Relaxed structures from a DFT study of the reaction C6H12BO3* + H* → C6H13BO3 at a full inhibitor layer of pinacolborane (bound by HBpin + H* → BC6H12O2* + H2; 3.3 per nm²) on amorphous HfO2 with 6.7 OH per nm²

They can include metastable forms and reference structures, such as a clean host or a free molecule. Learned potentials proposed many of the starting structures, and made any amorphous part.

A slab (4 B, 24 C, 58 H, 28 Hf and 71 O atoms), relaxed in r2SCAN+rVV10 with the first 49 atoms held:
185
Lattice="11.0452 0 0 -0.3012 10.8186 0 0 0 35" pbc="T T F"
H 3.936 6.808 6
O 4.147 7.473 6.655
H 0.503 1.544 7.021
H 2.618 3.776 7.005
O 1.034 0.885 7.479
O 1.971 3.436 7.627
H 6.892 8.544 7.691
O 1.544 9.102 7.869
O 9.528 8.735 8.066
Hf 3.057 7.979 8.209
H 4.377 10.627 8.22
O 2.018 6.307 8.3
O 4.565 9.685 8.311
O 6.901 8.257 8.61
Hf -0.088 9.996 8.559
O 10.165 4.413 8.75
Hf 2.333 1.742 8.914
O 4.261 1.958 8.916
Hf 1.026 4.792 8.981
H 6.879 6.044 8.958
O 9.872 0.572 9.287
O 6.962 5.309 9.578
O 7.571 2.533 9.751
Hf 8.725 8.243 9.782
O 1.72 0.124 9.932
Hf 5.617 9.168 10.042
O 1.548 3.061 10.13
Hf 8.717 4.309 10.109
O 3.958 7.954 10.117
Hf 5.618 2.347 10.356
O 9.403 6.454 10.389
O 10.53 9.066 10.431
O 5.564 0.263 10.567
Hf 8.797 1.012 10.78
O 7.66 9.826 10.836
O 0.983 5.385 10.872
O 5.046 4.194 10.951
O 6.887 7.56 10.973
O 9.74 2.813 11.216
Hf 6.206 5.764 11.69
O 1.466 8.172 11.661
Hf 0.733 10.249 11.7
Hf -0.152 6.857 11.828
Hf 0.517 3.438 11.92
O 7.726 4.499 11.956
O 4.279 2.079 12.061
O 6.846 1.814 12.203
Hf 3.387 7.977 12.179
O 5.192 9.052 12.168
O 9.943 0.17 12.278
O 0.972 1.469 12.338
O 4.166 6.111 12.331
O 10.292 5.031 12.582
O 2.792 10.186 12.566
Hf 5.158 0.307 12.654
Hf 4.026 4.011 12.777
O 9.395 8.098 12.794
Hf 7.366 8.681 12.763
O 2.092 3.83 13.156
O 6.738 6.866 13.479
O 6.687 10.448 13.509
Hf 7.464 3.12 13.608
O 5.769 4.25 13.632
O 0.453 9.902 13.717
O 0.406 6.869 13.875
Hf 10.788 1.061 13.995
O -0.062 3.148 14.214
O 3.061 8.114 14.22
O 8.861 1.738 14.298
O 4.421 0.132 14.565
Hf 10.258 5.147 14.56
Hf 10.165 8.586 14.726
Hf 2.247 10.085 14.743
O 8.284 4.725 14.777
O 7.909 8.726 14.88
O 6.521 1.851 15.031
H 5.747 4.917 14.957
O 3.216 5.117 14.982
O 1.596 1.191 15.069
Hf 7.919 0.135 15.157
Hf 1.858 3.312 15.164
O 3.889 2.832 15.35
Hf 1.997 6.775 15.323
Hf 7.479 6.635 15.398
O 9.627 10.497 15.378
O 9.511 6.828 15.578
O 0.802 5.088 15.758
O 1.018 8.605 15.81
O 5.851 5.35 15.88
Hf 4.945 1.317 16.128
O 6.65 0.051 16.8
Hf 4.188 4.624 16.831
H 8.965 4.58 16.935
O 3.184 10.685 16.895
O 3.171 6.523 17.001
O 2.313 3.591 17.289
O 7.181 7.231 17.289
H 8.421 2.405 17.413
O 0.009 3.033 17.521
H 6.529 10.199 17.495
O 5.101 2.784 17.6
H 0.006 9.64 17.62
H 3.257 7.19 17.7
H 10.146 5.553 17.843
C 9.4 4.764 17.918
B 1.182 3.579 18.028
H 0.416 7.495 17.997
B 2.621 10.156 18.006
O 2.672 8.795 18.278
C 8.892 2.41 18.401
C 9.982 3.458 18.417
H 5.332 2.802 18.544
B 7.157 7.785 18.488
H 10.717 0.101 18.637
H 9.266 1.412 18.614
H 8.583 5.101 18.56
C -0.256 9.898 18.646
O 4.581 5.19 18.744
O 7.301 9.173 18.692
O 2.189 0.013 18.97
H 1.422 6.398 18.976
C 0.869 7.336 18.975
H 9.988 9.237 18.974
H 8.109 2.667 19.12
O 1.032 4.067 19.304
C 1.763 8.493 19.369
H 5.289 10.708 19.401
H 4.855 8.993 19.521
C 0.98 9.835 19.533
O 6.992 7.124 19.696
H 0.074 7.243 19.715
H 0.413 1.632 19.846
C 10.757 3.646 19.76
B 4.71 4.689 19.96
C 5.418 9.797 19.993
H 7.701 0.709 20.14
C 6.893 9.446 20.06
O 5.258 3.419 20.23
H 10.065 5.651 20.183
H 3.292 7.308 20.281
C 10.945 2.339 20.493
H 9.311 8.152 20.5
H 8.762 10.453 20.484
C 2.585 8.084 20.58
C 7.693 10.598 20.627
C 10.182 4.695 20.681
H 9.985 1.919 20.804
C 7.16 8.081 20.767
H 9.202 4.377 21.04
H 3.13 8.92 21.011
H 5.002 9.984 20.981
C 0.665 10.115 20.992
H 0.215 0.069 21.107
H 2.648 3.216 21.139
O 4.292 5.292 21.139
C 8.585 7.943 21.285
H 0.512 2.493 21.382
H 1.947 7.649 21.351
H 4.138 1.458 21.542
H 10.838 4.825 21.543
H 5.173 7.648 21.526
H 0.275 9.207 21.456
H 1.56 10.416 21.536
H 7.445 3.001 21.567
H 8.734 6.918 21.624
H 5.875 1.192 21.726
C 5.327 3.26 21.669
H 7.497 10.698 21.698
H 6.95 4.683 21.808
C 6.188 7.783 21.89
C 5.041 1.819 22.034
C 6.737 3.649 22.088
C 2.842 3.672 22.11
H 8.776 8.615 22.123
C 4.242 4.271 22.155
H 2.118 4.478 22.244
H 6.485 6.862 22.389
H 6.21 8.588 22.629
H 2.691 2.929 22.895
H 4.922 1.717 23.116
H 6.89 3.529 23.162
C 4.507 4.886 23.514
H 5.464 5.401 23.552
H 3.721 5.608 23.742
H 4.494 4.116 24.289

A slab (3 B, 18 C, 45 H, 28 Hf and 68 O atoms), relaxed in r2SCAN+rVV10 with the first 49 atoms held:
162
Lattice="11.0452 0 0 -0.3012 10.8186 0 0 0 35" pbc="T T F"
H 3.936 6.808 6
O 4.147 7.473 6.655
H 0.503 1.544 7.021
H 2.618 3.776 7.005
O 1.034 0.885 7.479
O 1.971 3.436 7.627
H 6.892 8.544 7.691
O 1.544 9.102 7.869
O 9.528 8.735 8.066
Hf 3.057 7.979 8.209
H 4.377 10.627 8.22
O 2.018 6.307 8.3
O 4.565 9.685 8.311
O 6.901 8.257 8.61
Hf -0.088 9.996 8.559
O 10.165 4.413 8.75
Hf 2.333 1.742 8.914
O 4.261 1.958 8.916
Hf 1.026 4.792 8.981
H 6.879 6.044 8.958
O 9.872 0.572 9.287
O 6.962 5.309 9.578
O 7.571 2.533 9.751
Hf 8.725 8.243 9.782
O 1.72 0.124 9.932
Hf 5.617 9.168 10.042
O 1.548 3.061 10.13
Hf 8.717 4.309 10.109
O 3.958 7.954 10.117
Hf 5.618 2.347 10.356
O 9.403 6.454 10.389
O 10.53 9.066 10.431
O 5.564 0.263 10.567
Hf 8.797 1.012 10.78
O 7.66 9.826 10.836
O 0.983 5.385 10.872
O 5.046 4.194 10.951
O 6.887 7.56 10.973
O 9.74 2.813 11.216
Hf 6.206 5.764 11.69
O 1.466 8.172 11.661
Hf 0.733 10.249 11.7
Hf -0.152 6.857 11.828
Hf 0.517 3.438 11.92
O 7.726 4.499 11.956
O 4.279 2.079 12.061
O 6.846 1.814 12.203
Hf 3.387 7.977 12.179
O 5.192 9.052 12.168
O 9.94 0.154 12.278
O 0.968 1.461 12.338
O 4.171 6.116 12.323
O 10.297 5.04 12.591
O 2.798 10.18 12.575
Hf 5.154 0.313 12.667
Hf 4.025 4.005 12.797
O 9.412 8.09 12.804
Hf 7.375 8.693 12.754
O 2.082 3.806 13.129
O 6.758 6.881 13.473
O 6.683 10.449 13.518
Hf 7.479 3.125 13.604
O 5.794 4.283 13.615
O 0.468 9.906 13.724
O 0.443 6.867 13.891
Hf 10.778 1.046 13.988
O -0.082 3.146 14.199
O 3.077 8.114 14.245
O 8.863 1.728 14.284
O 4.413 0.203 14.566
Hf 10.269 5.164 14.568
Hf 10.189 8.595 14.731
Hf 2.288 10.102 14.735
O 8.3 4.741 14.774
H 5.82 4.982 14.864
O 3.217 5.143 14.854
O 7.93 8.741 14.868
O 6.543 1.877 15.045
O 1.582 1.192 15.072
Hf 1.816 3.272 15.113
Hf 7.915 0.143 15.162
O 3.887 2.855 15.166
Hf 7.5 6.678 15.385
Hf 2.014 6.781 15.359
O 9.63 10.502 15.386
O 9.534 6.841 15.602
O 0.825 5.082 15.758
O 5.872 5.417 15.81
O 1.035 8.599 15.819
Hf 4.982 1.397 16.199
Hf 4.226 4.479 16.554
O 6.645 0.068 16.806
O 3.206 10.679 16.885
H 8.987 4.496 16.955
O 3.261 6.335 17.078
O 2.351 3.55 17.206
O 7.108 7.337 17.244
H 8.476 2.306 17.43
O 5.091 2.936 17.45
O 0.062 2.966 17.48
H 6.513 10.246 17.528
H -0.044 9.597 17.62
H 3.391 7.098 17.665
H 10.182 5.467 17.849
C 9.443 4.672 17.931
H 0.389 7.449 17.878
B 1.238 3.525 17.968
B 2.637 10.094 17.962
O 2.694 8.716 18.178
C 8.97 2.304 18.406
C 10.049 3.365 18.408
B 7.031 7.841 18.461
H 9.358 1.308 18.602
H 8.637 4.998 18.594
C -0.264 9.79 18.67
H 10.388 10.801 18.74
H 1.402 6.294 18.783
C 0.867 7.24 18.834
O 7.271 9.196 18.759
O 1.893 10.72 18.947
H 10.008 9.098 19
H 8.198 2.545 19.141
O 1.106 4.013 19.246
C 1.784 8.367 19.259
H 5.738 0.081 19.545
C 1.009 9.704 19.499
H 0.087 7.127 19.588
O 6.706 7.133 19.609
H 4.79 9.251 19.582
H 0.559 1.536 19.747
C 10.859 3.543 19.732
H 3.32 7.136 20.091
C 6.869 9.42 20.141
C 5.447 9.953 20.093
H 10.14 5.522 20.234
H 7.929 0.597 20.333
C 0.078 2.23 20.433
H 9.126 7.846 20.429
C 2.62 7.9 20.439
C 10.277 4.55 20.696
C 6.984 7.982 20.746
H 8.831 10.17 20.685
H 10.2 1.791 20.816
C 7.783 10.439 20.79
H 3.183 8.716 20.885
C 0.738 9.943 20.973
H 9.306 4.201 21.054
H 5.052 10.147 21.092
H 0.054 10.772 21.123
H 1.993 7.447 21.208
C 8.395 7.654 21.217
H 0.76 2.398 21.269
H 0.276 9.051 21.405
H 8.437 6.595 21.47
H 4.972 7.767 21.513
H 1.657 10.153 21.519
H -0.105 4.66 21.556
C 5.998 7.681 21.856
H 7.548 10.524 21.854
H 8.672 8.233 22.099
H 6.155 6.663 22.215
H 6.149 8.364 22.695

A molecule (1 B, 6 C, 13 H and 3 O atoms), relaxed in r2SCAN+rVV10:
23
pbc="F F F"
H -0.639 1.73 -3.418
O 0.222 1.622 -3.009
B 0.131 0.981 -1.816
O -1.04 0.481 -1.295
C -0.741 0.103 0.079
C -1.115 1.29 0.955
C -1.569 -1.111 0.444
C 0.805 -0.146 0.02
C 1.159 -1.547 -0.459
C 1.552 0.185 1.295
O 1.228 0.776 -1.021
H -0.977 1.064 2.013
H -2.164 1.535 0.788
H -0.514 2.166 0.706
H -2.626 -0.842 0.454
H -1.43 -1.919 -0.271
H -1.301 -1.471 1.439
H 0.617 -1.799 -1.371
H 2.227 -1.583 -0.675
H 0.933 -2.298 0.3
H 1.436 1.233 1.565
H 1.192 -0.433 2.12
H 2.614 -0.017 1.158
